Relaxed crystal structures

Mg2Zn3SeS4 (I-4m2), relaxed in r2SCAN+rVV10:
{"group": "I-4m2", "cell": {"a": 3.902, "c": 27.802}, "sites": [["Mg", "4e", 0, 0, 0.1924], ["Zn", "2a", 0, 0, 0], ["Zn", "4e", 0, 0, 0.4068], ["Se", "2c", 0, 0.5, 0.25], ["S", "4f", 0, 0.5, 0.0465], ["S", "4f", 0, 0.5, 0.6401]]}

Mg2Zn3SeS4 (Cm), relaxed in r2SCAN+rVV10:
{"group": "Cm", "cell": {"a": 12.994, "b": 3.908, "c": 9.587, "beta": 119.46}, "sites": [["Zn", "2a", 0, 0, 0], ["Zn", "2a", 0.7877, 0, 0.2001], ["Zn", "2a", 0.5985, 0, 0.4047], ["Mg", "2a", 0.3976, 0, 0.5972], ["Mg", "2a", 0.2034, 0, 0.8067], ["Se", "2a", -0.0081, 0, 0.2494], ["S", "2a", 0.7904, 0, 0.4445], ["S", "2a", 0.6007, 0, 0.6493], ["S", "2a", 0.4065, 0, 0.8578], ["S", "2a", 0.1962, 0, 0.0571]]}
